Relaxed surfaces of Cu2CdSiTe2Se2 (C2)

Miller indices refer to the conventional cell with roughly a = 12.6 Å, b = 5.9 Å, c = 5.9 Å, beta = 116.5°. A slab's termination, or an adsorbate's site, needn't be the most stable one. Unless it was free, the lattice is the bulk crystal's, which may come from another functional.

A (100) slab (4 Cd, 8 Cu, 8 Se, 4 Si and 8 Te atoms), relaxed in r2SCAN+rVV10 with the first 10 atoms held:
32
Lattice="5.9029 0 0 0 5.9224 0 0 0 37.0036" pbc="T T F"
Si 5.779 3.143 15.673
Cd 2.828 5.876 15.673
Se 1.188 4.366 17.141
Te 4.416 1.68 17.223
Cu 5.871 0.009 18.504
Cu 2.613 2.971 18.5
Te 4.068 4.641 19.78
Se 1.393 1.405 19.863
Si 2.704 0.182 21.33
Cd 5.656 2.914 21.33
Te 4.14 4.612 8.34
Cu 0.123 0.189 8.411
Se 1.844 1.619 8.577
Si 2.932 0.189 10.02
Cd 5.837 2.985 9.951
Se 4.289 1.388 11.476
Te 1.574 4.64 11.575
Cu 3.047 2.953 12.82
Cu 5.689 0.006 12.864
Te 1.244 1.683 14.125
Se 4.459 4.357 14.203
Se 4.025 1.396 22.801
Te 1.337 4.644 22.879
Cu 2.795 2.967 24.14
Cu 5.437 5.914 24.183
Te 1.007 1.678 25.429
Se 4.195 4.349 25.527
Si 5.552 3.151 26.983
Cd 2.647 0.024 27.053
Se 0.737 4.58 28.426
Cu 2.458 3.15 28.592
Te 4.344 1.651 28.663
